Relaxed structures from a DFT study of Au on Se's site in free-standing monolayer InSe

They can include metastable forms and reference structures, such as a clean host or a free molecule. Learned potentials proposed many of the starting structures, and made any amorphous part.

A slab (AuIn72Se71, charge -1), relaxed in HSE06:
144
Lattice="24.2335 0 0 -12.1167 20.9868 0 0 0 21" pbc="T T F"
Se 8.044 2.343 7.842
Se 12.118 2.342 7.838
Se 16.192 2.343 7.843
Se 6.027 5.808 7.828
Se 10.086 5.808 7.813
Se 14.149 5.808 7.813
Se 18.209 5.807 7.829
Se -1.981 5.85 7.798
Se 1.982 5.851 7.795
Se -4.022 9.329 7.788
Se 4.022 9.33 7.786
Se 8.066 9.296 7.778
Se 12.118 9.287 7.777
Se 16.169 9.295 7.779
Se 0 9.354 7.818
Se -6.04 12.815 7.76
Se 6.04 12.815 7.759
Se 10.092 12.785 7.756
Se 14.143 12.785 7.757
Se -2.018 12.858 7.786
Se 2.018 12.858 7.786
Se -8.061 16.295 7.771
Se 8.061 16.295 7.771
Se 12.117 16.283 7.775
Se -4.046 16.352 7.8
Se 0 16.36 7.8
Se 4.046 16.352 7.801
Se -10.116 19.786 7.813
Se -6.096 19.842 7.846
Se -2.031 19.848 7.816
Se 2.031 19.848 7.816
Se 6.096 19.841 7.847
Se 10.115 19.786 7.812
Se 3.993 2.325 7.858
Se 20.243 2.323 7.861
Se 0.005 2.181 8.015
In -6.051 10.487 9.022
In -2.023 10.526 9.045
In 2.024 10.526 9.045
In 6.052 10.488 9.02
In 10.093 10.461 9.02
In 14.142 10.461 9.021
In -4.048 14.011 9.035
In 0 14.023 9.043
In 4.048 14.011 9.034
In 8.074 13.962 9.008
In 12.117 13.952 9.01
In 16.16 13.963 9.009
In 10.091 17.458 9.027
In 14.143 17.458 9.028
In 8.053 0.007 9.083
In 12.117 0.004 9.075
In 16.181 0.006 9.084
In -1.98 3.525 9.13
In 1.988 3.529 9.136
In 6.002 3.481 9.11
In 10.077 3.486 9.087
In 14.158 3.486 9.087
In 18.233 3.48 9.112
In -3.997 6.993 9.055
In 0.002 7.019 9.098
In 3.999 6.994 9.052
In 8.055 6.973 9.055
In 12.117 6.967 9.053
In 16.18 6.973 9.056
In -6.083 17.495 9.062
In -2.027 17.514 9.057
In 2.027 17.513 9.058
In 6.083 17.495 9.063
In -8.151 20.973 9.11
In 8.152 20.97 9.113
In 12.116 20.78 9.336
In -6.063 10.506 11.818
In 6.063 10.506 11.816
In 10.094 10.453 11.818
In 14.14 10.453 11.819
In -2.038 10.572 11.842
In 2.038 10.572 11.842
In 8.063 13.935 11.804
In 12.117 13.926 11.807
In 16.17 13.937 11.805
In -4.056 14.029 11.835
In 0 14.043 11.841
In 4.056 14.029 11.835
In 10.062 17.366 11.82
In 14.17 17.369 11.821
In 3.915 0.011 11.916
In 8.041 0.014 11.879
In 12.116 0.009 11.874
In 16.191 0.013 11.879
In 20.317 0.008 11.919
In 5.906 3.483 11.909
In 10.056 3.485 11.886
In 14.179 3.485 11.887
In 18.327 3.482 11.912
In -1.715 3.797 11.911
In 1.711 3.8 11.917
In 8.054 6.971 11.853
In 12.117 6.963 11.852
In 16.181 6.97 11.854
In -4.028 7.066 11.855
In 0.001 7.14 11.915
In 4.03 7.068 11.852
In -6.095 17.504 11.863
In -2.03 17.523 11.856
In 2.03 17.523 11.856
In 6.095 17.503 11.864
In 12.109 20.71 12.216
Au -0.002 2.15 13.076
Se 8.004 2.347 13.126
Se 12.117 2.343 13.119
Se 16.23 2.347 13.127
Se 3.798 2.393 13.088
Se 20.436 2.391 13.089
Se 6.02 5.848 13.113
Se 10.085 5.828 13.116
Se 14.149 5.828 13.117
Se 18.215 5.847 13.115
Se 8.067 9.317 13.08
Se 12.117 9.303 13.083
Se 16.167 9.317 13.082
Se -4.05 9.403 13.1
Se 4.052 9.404 13.099
Se 0 9.486 13.119
Se -6.048 12.816 13.087
Se 6.048 12.816 13.086
Se 10.089 12.778 13.064
Se 14.145 12.778 13.064
Se -2.028 12.899 13.097
Se 2.028 12.898 13.096
Se -8.044 16.216 13.1
Se 8.043 16.213 13.099
Se 12.117 16.233 13.065
Se -4.05 16.353 13.099
Se 0 16.366 13.103
Se 4.049 16.352 13.099
Se -6.099 19.843 13.109
Se -2.032 19.845 13.122
Se 2.031 19.845 13.123
Se 6.097 19.842 13.11
Se -2.033 6.074 13.226
Se 2.037 6.08 13.228
Se -9.964 19.546 13.239
Se 9.957 19.539 13.244

A slab (AuIn72Se71, charge -2, net moment 1 μB), relaxed in r2SCAN+rVV10:
144
Lattice="24.0428 0 0 -12.0214 20.8217 0 0 0 21" pbc="T T F"
Se 8.05 2.316 7.763
Se 12.044 2.305 7.758
Se 16.038 2.298 7.788
Se 20.035 2.268 7.782
Se 4.025 2.353 7.805
Se -1.973 5.759 7.813
Se 2.047 5.778 7.803
Se 6.051 5.806 7.759
Se 10.061 5.8 7.753
Se 14.064 5.789 7.776
Se 18.071 5.766 7.821
Se -3.999 9.221 7.83
Se 0.005 9.214 7.827
Se 4.027 9.284 7.757
Se 8.051 9.282 7.75
Se 12.06 9.276 7.771
Se 16.056 9.256 7.805
Se -6.018 12.721 7.828
Se -2.018 12.704 7.802
Se 1.987 12.706 7.793
Se 6.015 12.749 7.752
Se 14.041 12.748 7.804
Se 10.042 12.756 7.772
Se -8.038 16.22 7.83
Se -4.033 16.194 7.804
Se -0.027 16.18 7.795
Se 3.982 16.184 7.786
Se 8.006 16.212 7.784
Se 12.025 16.238 7.818
Se -10.024 19.706 7.815
Se -6.043 19.69 7.831
Se -2.028 19.661 7.798
Se 1.98 19.651 7.789
Se 5.992 19.655 7.822
Se 9.978 19.689 7.78
Se 0.12 2.384 7.974
In 6.046 3.486 9.036
In 10.048 3.483 9.026
In 14.037 3.47 9.043
In 4.038 6.964 9.032
In 8.053 6.963 9.024
In 12.058 6.957 9.039
In 6.036 10.432 9.02
In 10.05 10.435 9.036
In 8.02 13.893 9.037
In 7.998 0.021 9.077
In 12.002 0.002 9.058
In 24.012 0.003 9.114
In 3.981 0.066 9.112
In 18.058 3.437 9.071
In 22.025 3.444 9.114
In -3.956 6.901 9.114
In 0.044 6.886 9.109
In 16.064 6.935 9.073
In -5.988 10.401 9.1
In -1.993 10.389 9.088
In 2.014 10.387 9.071
In 14.054 10.428 9.069
In -8.012 13.907 9.1
In -4.008 13.881 9.086
In -0.015 13.864 9.071
In 3.999 13.865 9.052
In 12.034 13.916 9.07
In -2.026 17.347 9.074
In 1.979 17.337 9.065
In 5.988 17.334 9.069
In -10.027 17.416 9.113
In -6.025 17.372 9.091
In 10.002 17.392 9.068
In 3.98 20.811 9.072
In 7.999 20.813 9.121
In 2.156 3.558 9.316
In 11.979 0 11.848
In 6.139 3.51 11.818
In 10.077 3.491 11.81
In 14.016 3.474 11.828
In 4.106 7.034 11.814
In 8.076 6.977 11.809
In 12.066 6.962 11.827
In 10.058 10.439 11.824
In 6.058 10.453 11.805
In 3.985 13.846 11.842
In 8.013 13.872 11.822
In 7.978 0.027 11.867
In 3.927 0.103 11.907
In 23.628 0.133 11.871
In 21.948 3.045 11.872
In 17.986 3.429 11.86
In -3.903 6.802 11.904
In 0.049 6.82 11.904
In 16.07 6.935 11.86
In -5.974 10.379 11.889
In -1.993 10.373 11.873
In 2.008 10.367 11.861
In 14.059 10.43 11.859
In -8.023 13.929 11.89
In -4.013 13.878 11.875
In -0.024 13.855 11.859
In 12.037 13.92 11.858
In -2.039 17.344 11.862
In 1.961 17.327 11.854
In 5.955 17.299 11.855
In 9.959 17.333 11.857
In -6.039 17.379 11.876
In -10.085 17.51 11.903
In 3.933 20.801 11.858
In 7.898 20.755 11.93
In 2.248 3.617 12.169
Se 8.123 2.344 13.123
Se 12.036 2.316 13.119
Se 15.965 2.293 13.131
Au 0.17 2.409 13.053
Se -1.92 5.517 13.102
Se 18.049 5.745 13.138
Se 6.091 5.832 13.09
Se 10.066 5.805 13.092
Se 14.047 5.784 13.114
Se -3.974 9.169 13.14
Se 0 9.196 13.123
Se 16.042 9.246 13.146
Se 4.087 9.336 13.119
Se 8.055 9.287 13.089
Se 12.047 9.27 13.113
Se -6.019 12.719 13.142
Se -2.018 12.697 13.146
Se 1.983 12.693 13.122
Se 6.019 12.737 13.114
Se 10.028 12.744 13.11
Se 14.024 12.74 13.145
Se 3.95 16.149 13.129
Se 7.964 16.149 13.127
Se -4.039 16.195 13.147
Se -0.039 16.171 13.133
Se 11.995 16.228 13.136
Se -8.072 16.265 13.141
Se 1.936 19.638 13.132
Se -6.062 19.694 13.127
Se -2.041 19.662 13.127
Se -10.209 19.869 13.101
Se 19.838 2.219 13.25
Se 4.304 2.343 13.244
Se 2.178 6.035 13.243
Se 9.836 19.54 13.248
Se 5.879 19.588 13.156

A slab (AuIn72Se71, charge +1), relaxed in HSE06:
144
Lattice="24.2335 0 0 -12.1167 20.9868 0 0 0 21" pbc="T T F"
Se 0.001 2.332 7.776
Se 4.072 2.319 7.851
Se 8.086 2.332 7.903
Se 12.117 2.333 7.909
Se 16.149 2.332 7.902
Se 20.163 2.32 7.852
Se 6.066 5.834 7.899
Se 10.1 5.83 7.91
Se 14.134 5.831 7.91
Se 18.168 5.835 7.898
Se -2.025 5.863 7.851
Se 2.025 5.864 7.851
Se -4.042 9.335 7.902
Se 0 9.344 7.887
Se 4.043 9.334 7.903
Se 8.08 9.329 7.911
Se 12.117 9.327 7.913
Se 16.154 9.329 7.91
Se -6.059 12.825 7.91
Se -2.02 12.83 7.903
Se 2.02 12.829 7.903
Se 6.059 12.825 7.91
Se 10.097 12.822 7.91
Se 14.137 12.823 7.91
Se -8.073 16.317 7.902
Se -4.035 16.32 7.903
Se 0.001 16.323 7.904
Se 4.036 16.32 7.903
Se 8.075 16.317 7.902
Se 12.117 16.314 7.898
Se -10.071 19.799 7.851
Se -6.044 19.813 7.887
Se -2.016 19.82 7.903
Se 2.016 19.82 7.903
Se 6.044 19.813 7.887
Se 10.072 19.8 7.852
In -2.024 3.501 8.992
In 2.025 3.501 8.99
In 12.118 20.981 8.992
In 6.073 3.503 9.141
In 18.161 3.504 9.141
In 0 7.015 9.118
In 4.051 7.006 9.141
In 20.182 7.006 9.141
In 10.096 17.474 9.141
In 14.139 17.473 9.141
In -8.061 20.977 9.118
In 8.061 20.977 9.118
In 12.117 0 9.161
In 10.103 3.501 9.164
In 14.132 3.501 9.164
In 8.087 7.001 9.163
In 12.117 6.998 9.168
In 16.146 7.001 9.162
In -2.021 10.503 9.153
In 2.021 10.502 9.153
In 6.064 10.497 9.164
In 10.099 10.492 9.168
In 14.134 10.492 9.168
In 18.17 10.497 9.164
In -4.038 13.992 9.162
In 0 13.994 9.159
In 4.039 13.991 9.162
In 8.078 13.986 9.164
In 12.117 13.98 9.162
In 16.156 13.985 9.164
In -6.051 17.483 9.153
In -2.017 17.488 9.159
In 2.018 17.488 9.159
In 6.052 17.483 9.153
In -4.03 20.984 9.153
In 4.031 20.984 9.153
In 2.126 3.559 11.788
In 22.111 3.558 11.79
In 12.117 20.868 11.79
In 6.071 3.507 11.945
In 18.163 3.508 11.944
In -0.001 7.004 11.915
In 4.053 7.002 11.945
In 20.18 7.002 11.945
In 10.1 17.474 11.945
In 14.135 17.473 11.945
In -8.071 20.982 11.915
In 8.07 20.982 11.915
In 12.117 -0.001 11.961
In 16.154 -0.002 11.952
In 10.1 3.5 11.965
In 14.135 3.501 11.965
In 8.085 7 11.964
In 12.117 6.997 11.969
In 16.148 7 11.963
In -2.018 10.497 11.952
In 2.018 10.496 11.952
In 6.062 10.494 11.965
In 10.099 10.493 11.969
In 14.135 10.493 11.969
In 18.172 10.494 11.965
In -4.038 13.992 11.961
In 0 13.992 11.959
In 4.038 13.991 11.961
In 8.08 13.989 11.965
In 12.117 13.982 11.963
In 16.154 13.989 11.965
In -6.055 17.488 11.952
In -2.018 17.489 11.959
In 2.019 17.489 11.959
In 6.056 17.488 11.952
In -4.037 20.984 11.952
Au 0.002 2.333 13.078
Se 3.992 2.335 13.17
Se 8.064 2.33 13.21
Se 12.117 2.331 13.218
Se 16.171 2.331 13.21
Se 20.242 2.335 13.169
Se -2 5.788 13.17
Se 1.998 5.787 13.17
Se 6.051 5.825 13.209
Se 10.095 5.828 13.222
Se 14.139 5.829 13.222
Se 18.182 5.826 13.209
Se -4.03 9.316 13.21
Se 0 9.307 13.199
Se 4.031 9.316 13.211
Se 8.076 9.326 13.222
Se 12.117 9.327 13.224
Se 16.158 9.326 13.222
Se -6.057 12.826 13.218
Se -2.018 12.82 13.214
Se 2.019 12.82 13.213
Se 6.058 12.826 13.219
Se 10.098 12.828 13.222
Se 14.136 12.828 13.222
Se -8.083 16.336 13.21
Se -4.042 16.327 13.214
Se 0.001 16.323 13.214
Se 4.043 16.326 13.214
Se 8.084 16.337 13.21
Se 12.117 16.331 13.209
Se -6.076 19.831 13.198
Se -2.025 19.823 13.213
Se 2.025 19.823 13.213
Se 6.076 19.831 13.199
Se -10.124 19.859 13.17
Se 10.124 19.86 13.169

A slab (AuIn72Se71, net moment 1 μB), relaxed in HSE06:
144
Lattice="24.2335 0 0 -12.1167 20.9868 0 0 0 21" pbc="T T F"
Se 4.025 2.324 7.846
Se 20.209 2.324 7.846
Se 6.045 5.82 7.842
Se 10.092 5.819 7.839
Se 14.142 5.819 7.839
Se 18.189 5.82 7.843
Se -2.001 5.854 7.812
Se 2.002 5.854 7.812
Se -4.031 9.33 7.824
Se 0 9.347 7.836
Se 4.031 9.331 7.824
Se 8.072 9.312 7.822
Se 12.117 9.308 7.821
Se 16.162 9.312 7.822
Se -6.049 12.82 7.813
Se -2.019 12.844 7.822
Se 2.019 12.844 7.822
Se 6.049 12.82 7.812
Se 10.093 12.805 7.812
Se 14.14 12.804 7.812
Se -8.067 16.305 7.816
Se -4.042 16.337 7.831
Se 0 16.341 7.829
Se 4.042 16.337 7.831
Se 8.067 16.305 7.816
Se 12.117 16.298 7.816
Se -10.091 19.789 7.812
Se -6.071 19.828 7.846
Se -2.024 19.834 7.837
Se 2.024 19.834 7.837
Se 6.071 19.828 7.846
Se 10.091 19.789 7.812
Se 0 2.252 7.879
Se 8.062 2.337 7.851
Se 12.117 2.337 7.852
Se 16.172 2.337 7.851
In 8.069 0.002 9.097
In 12.117 0.002 9.096
In 16.164 0.002 9.098
In -1.997 3.513 9.052
In 1.999 3.513 9.053
In 6.037 3.492 9.107
In 10.088 3.493 9.103
In 14.145 3.493 9.103
In 18.196 3.492 9.108
In -4.026 7 9.079
In 0 7.017 9.094
In 4.026 7 9.079
In 8.071 6.987 9.086
In 12.117 6.983 9.086
In 16.163 6.987 9.087
In -6.057 10.492 9.07
In -2.023 10.515 9.079
In 2.023 10.515 9.079
In 6.057 10.492 9.07
In 10.096 10.476 9.071
In 14.138 10.476 9.071
In -4.043 14.001 9.076
In 0 14.008 9.078
In 4.043 14.001 9.076
In 8.075 13.973 9.066
In 12.117 13.966 9.065
In 16.159 13.973 9.066
In -6.068 17.489 9.087
In -2.022 17.501 9.086
In 2.022 17.501 9.086
In 6.068 17.489 9.088
In 10.092 17.461 9.065
In 14.141 17.461 9.066
In 12.116 20.878 9.143
In -8.106 20.972 9.096
In 8.106 20.971 9.097
In -1.931 3.685 11.846
In 1.931 3.686 11.847
In 3.98 0 11.897
In 8.06 0.006 11.895
In 12.117 0.005 11.895
In 16.174 0.006 11.896
In 20.254 0 11.897
In 5.992 3.496 11.908
In 10.077 3.493 11.903
In 14.157 3.493 11.903
In 18.242 3.496 11.909
In -4.045 7.043 11.881
In 4.045 7.043 11.88
In 8.07 6.986 11.885
In 12.117 6.98 11.886
In 16.163 6.986 11.886
In 0 7.074 11.901
In -6.064 10.502 11.869
In -2.029 10.538 11.877
In 2.029 10.538 11.877
In 6.064 10.502 11.868
In 10.097 10.472 11.87
In 14.137 10.472 11.87
In -4.047 14.012 11.876
In 0 14.019 11.878
In 4.048 14.012 11.876
In 8.071 13.961 11.864
In 12.117 13.952 11.863
In 16.163 13.962 11.864
In 10.077 17.412 11.864
In 14.156 17.412 11.864
In -6.076 17.497 11.888
In -2.024 17.507 11.885
In 2.024 17.507 11.885
In 6.076 17.497 11.888
In 12.115 20.778 11.962
Au 0 2.235 13.031
Se 8.036 2.339 13.149
Se 12.117 2.338 13.145
Se 16.198 2.339 13.149
Se 3.9 2.364 13.111
Se 20.334 2.363 13.111
Se 6.038 5.839 13.141
Se 10.091 5.828 13.145
Se 14.143 5.828 13.146
Se 18.196 5.839 13.142
Se 8.072 9.322 13.128
Se 12.117 9.315 13.13
Se 16.162 9.322 13.129
Se -4.043 9.367 13.136
Se 0 9.402 13.139
Se 4.043 9.367 13.136
Se -6.052 12.822 13.131
Se 6.052 12.821 13.131
Se 10.093 12.8 13.121
Se 14.141 12.801 13.121
Se -2.023 12.863 13.134
Se 2.023 12.863 13.134
Se -8.06 16.271 13.138
Se -4.045 16.341 13.134
Se 0 16.346 13.136
Se 4.045 16.341 13.134
Se 8.06 16.271 13.138
Se 12.117 16.276 13.117
Se -6.087 19.837 13.136
Se -2.028 19.835 13.145
Se 2.028 19.834 13.145
Se 6.086 19.837 13.136
Se -2.023 5.947 13.187
Se 2.024 5.948 13.188
Se -10.046 19.689 13.187
Se 10.045 19.687 13.188

A slab (AuIn72Se71, net moment 1 μB), relaxed in HSE06:
144
Lattice="24.2335 0 0 -12.1167 20.9868 0 0 0 21" pbc="T T F"
Se 12.105 2.334 7.842
Se 16.149 2.339 7.837
Se 20.177 2.336 7.814
Se 10.076 5.823 7.845
Se 14.119 5.827 7.83
Se 18.165 5.835 7.825
Se -2.028 5.868 7.796
Se -4.042 9.348 7.813
Se 0.001 9.331 7.846
Se 8.061 9.314 7.845
Se 12.099 9.318 7.828
Se 16.143 9.327 7.813
Se -6.05 12.83 7.806
Se -2.009 12.834 7.829
Se 2.028 12.828 7.838
Se 6.055 12.814 7.844
Se 10.087 12.813 7.831
Se 14.129 12.816 7.814
Se -8.061 16.311 7.813
Se -4.025 16.327 7.828
Se 0.015 16.33 7.834
Se 4.052 16.328 7.839
Se 8.081 16.315 7.838
Se 12.117 16.313 7.826
Se -10.067 19.796 7.796
Se -6.054 19.819 7.845
Se -2.012 19.826 7.837
Se 2.03 19.829 7.839
Se 6.072 19.829 7.843
Se 10.092 19.805 7.816
Se -0.071 2.294 7.879
Se 4.023 2.311 7.859
Se 8.058 2.331 7.854
Se 1.993 5.825 7.86
Se 6.034 5.816 7.862
Se 4.029 9.31 7.856
In 1.965 3.465 9.041
In 12.125 0.001 9.093
In 16.168 0.008 9.093
In 20.215 0.013 9.086
In 6.038 3.486 9.117
In 10.086 3.493 9.101
In 14.129 3.499 9.091
In 18.174 3.504 9.084
In 22.151 3.554 9.096
In -4.048 7.015 9.065
In -0.031 7.002 9.107
In 4.018 6.983 9.118
In 8.06 6.986 9.104
In 12.102 6.99 9.088
In 16.143 6.998 9.074
In -2.025 10.503 9.083
In 2.017 10.5 9.098
In 6.048 10.485 9.102
In 10.085 10.485 9.089
In 14.124 10.487 9.071
In 18.164 10.501 9.06
In -4.036 13.992 9.075
In 0.009 13.999 9.087
In 4.044 13.997 9.094
In 8.076 13.986 9.092
In 12.112 13.98 9.075
In 16.157 13.979 9.06
In -10.084 17.473 9.065
In -6.051 17.479 9.082
In -2.008 17.492 9.087
In 2.033 17.496 9.091
In 6.072 17.496 9.093
In 10.102 17.487 9.086
In 12.135 20.91 9.093
In -8.086 20.957 9.107
In -4.033 20.981 9.097
In 2.02 3.487 11.837
In 12.136 0.002 11.893
In 16.185 0.014 11.892
In 20.259 0.04 11.885
In 6.039 3.482 11.918
In 10.089 3.493 11.9
In 14.135 3.501 11.89
In 18.183 3.514 11.885
In -2.048 3.714 11.903
In -0.03 7.02 11.911
In 4.014 6.982 11.919
In 8.061 6.986 11.904
In 12.102 6.991 11.887
In 16.136 7.003 11.872
In -4.086 7.074 11.865
In -2.027 10.514 11.883
In 2.021 10.512 11.895
In 6.049 10.488 11.902
In 10.085 10.485 11.888
In 14.122 10.486 11.87
In 18.153 10.517 11.857
In -4.035 13.992 11.875
In 0.012 14.004 11.886
In 4.05 14.006 11.893
In 8.081 13.991 11.892
In 12.113 13.973 11.873
In 16.165 13.961 11.857
In -10.051 17.411 11.865
In -6.042 17.47 11.882
In -2.001 17.491 11.886
In 2.041 17.501 11.89
In 6.085 17.508 11.892
In 10.118 17.495 11.887
In -11.934 20.864 11.898
In -8.065 20.947 11.911
In -4.019 20.978 11.894
Au -0.081 2.289 13.027
Se 12.117 2.333 13.147
Se 16.162 2.346 13.143
Se 20.224 2.377 13.136
Se 14.126 5.835 13.139
Se 18.162 5.854 13.123
Se 12.109 9.324 13.137
Se 16.147 9.335 13.121
Se -4.07 9.39 13.134
Se -0.002 9.36 13.145
Se -6.054 12.828 13.13
Se -2.012 12.843 13.135
Se 2.03 12.843 13.147
Se 6.06 12.825 13.148
Se 10.097 12.816 13.14
Se 14.139 12.816 13.122
Se -8.038 16.266 13.134
Se -4.018 16.319 13.135
Se 0.02 16.334 13.141
Se 4.062 16.34 13.144
Se 8.096 16.325 13.143
Se 12.133 16.302 13.124
Se -6.027 19.8 13.145
Se -1.997 19.819 13.147
Se 2.046 19.832 13.144
Se 10.158 19.836 13.132
Se 6.109 19.85 13.129
Se 3.997 2.307 13.157
Se 8.07 2.321 13.156
Se 1.975 5.793 13.154
Se 6.039 5.818 13.164
Se 10.086 5.825 13.151
Se -2.095 6.001 13.204
Se 4.024 9.322 13.157
Se 8.069 9.32 13.152
Se -9.984 19.673 13.203

A slab (AuIn72Se71, charge -1), relaxed in HSE06:
144
Lattice="24.2335 0 0 -12.1167 20.9868 0 0 0 21" pbc="T T F"
Se 8.108 2.332 7.773
Se 12.134 2.321 7.76
Se 16.163 2.316 7.786
Se 20.194 2.288 7.797
Se 4.055 2.368 7.823
Se 2.058 5.826 7.824
Se 6.092 5.849 7.778
Se 10.134 5.844 7.756
Se 14.171 5.833 7.776
Se 18.212 5.812 7.826
Se -4.029 9.291 7.842
Se 0.002 9.286 7.845
Se 12.151 9.347 7.774
Se 16.182 9.328 7.81
Se 4.054 9.354 7.774
Se 8.109 9.352 7.756
Se -6.067 12.82 7.836
Se -2.037 12.801 7.815
Se 1.999 12.804 7.801
Se 6.057 12.845 7.76
Se 14.15 12.847 7.81
Se 10.118 12.853 7.776
Se -8.104 16.349 7.841
Se -4.068 16.32 7.815
Se -0.031 16.305 7.8
Se 4.01 16.308 7.786
Se 8.067 16.337 7.786
Se 12.12 16.364 7.825
Se -6.094 19.843 7.844
Se -2.048 19.813 7.8
Se 1.992 19.803 7.786
Se 6.037 19.808 7.817
Se 10.058 19.842 7.796
Se -1.987 5.794 7.859
Se -10.112 19.867 7.859
Se 0.13 2.406 8.003
In 12.095 -0.002 9.034
In 6.088 3.509 9.033
In 10.123 3.508 9.009
In 14.145 3.494 9.02
In 4.064 7.016 9.033
In 8.112 7.016 9.01
In 12.148 7.007 9.017
In 6.08 10.511 9.009
In 10.123 10.515 9.017
In 14.161 10.508 9.049
In 4.027 13.973 9.035
In 8.079 14.001 9.02
In 1.992 17.473 9.042
In 6.033 17.47 9.045
In 4.01 20.974 9.045
In 8.06 0.018 9.062
In 24.191 0.018 9.127
In 4.018 0.068 9.114
In 18.196 3.464 9.054
In 22.21 3.451 9.126
In 0.049 6.943 9.115
In -3.995 6.955 9.111
In 16.188 6.986 9.052
In -6.036 10.481 9.084
In -2.012 10.469 9.082
In 2.026 10.469 9.063
In -8.077 14.016 9.084
In -4.042 13.989 9.073
In -0.017 13.972 9.057
In 12.125 14.024 9.052
In -10.111 17.548 9.11
In -6.076 17.508 9.082
In -2.044 17.484 9.057
In 10.078 17.524 9.053
In 8.058 20.975 9.099
In 2.187 3.594 9.338
In 6.181 3.531 11.826
In 10.152 3.513 11.805
In 14.123 3.496 11.815
In 8.137 7.029 11.806
In 12.155 7.014 11.815
In 4.129 7.085 11.827
In 6.099 10.533 11.805
In 10.132 10.517 11.815
In 14.165 10.51 11.848
In 4.015 13.957 11.835
In 8.07 13.98 11.815
In 6.001 17.436 11.842
In 1.975 17.463 11.841
In -0.041 20.983 11.834
In 3.964 20.964 11.842
In 8.047 0.023 11.864
In 3.97 0.104 11.92
In 23.819 0.121 11.905
In 22.112 3.081 11.905
In 18.117 3.455 11.854
In -3.948 6.87 11.911
In 0.055 6.884 11.921
In 16.19 6.987 11.85
In -6.026 10.464 11.884
In -2.013 10.455 11.878
In 2.024 10.455 11.864
In -8.088 14.034 11.884
In -4.047 13.987 11.872
In -0.025 13.965 11.856
In 12.127 14.025 11.85
In -6.088 17.514 11.878
In -2.054 17.481 11.855
In 10.031 17.46 11.853
In -10.161 17.63 11.911
In 7.957 20.917 11.916
In 2.25 3.632 12.217
Se 12.13 2.328 13.086
Se 16.082 2.305 13.099
Au 0.152 2.419 13.088
Se 8.189 2.355 13.1
Se -1.948 5.586 13.086
Se 10.145 5.847 13.063
Se 14.151 5.826 13.078
Se 18.178 5.789 13.113
Se 6.141 5.877 13.068
Se -4.015 9.256 13.125
Se 0.001 9.283 13.111
Se 12.139 9.34 13.08
Se 16.163 9.318 13.114
Se 4.115 9.412 13.101
Se 8.117 9.36 13.063
Se -6.068 12.82 13.118
Se -2.035 12.803 13.122
Se 1.999 12.802 13.099
Se 6.062 12.838 13.086
Se 10.102 12.84 13.078
Se 14.132 12.837 13.114
Se -4.066 16.321 13.121
Se -0.037 16.302 13.103
Se 3.98 16.28 13.095
Se 8.018 16.273 13.099
Se 12.083 16.346 13.113
Se -8.128 16.38 13.125
Se 5.923 19.743 13.119
Se -6.097 19.844 13.111
Se -2.05 19.815 13.099
Se 1.952 19.792 13.095
Se -10.273 20.005 13.085
Se 19.977 2.226 13.222
Se 4.346 2.355 13.243
Se 2.193 6.085 13.244
Se 9.896 19.684 13.223
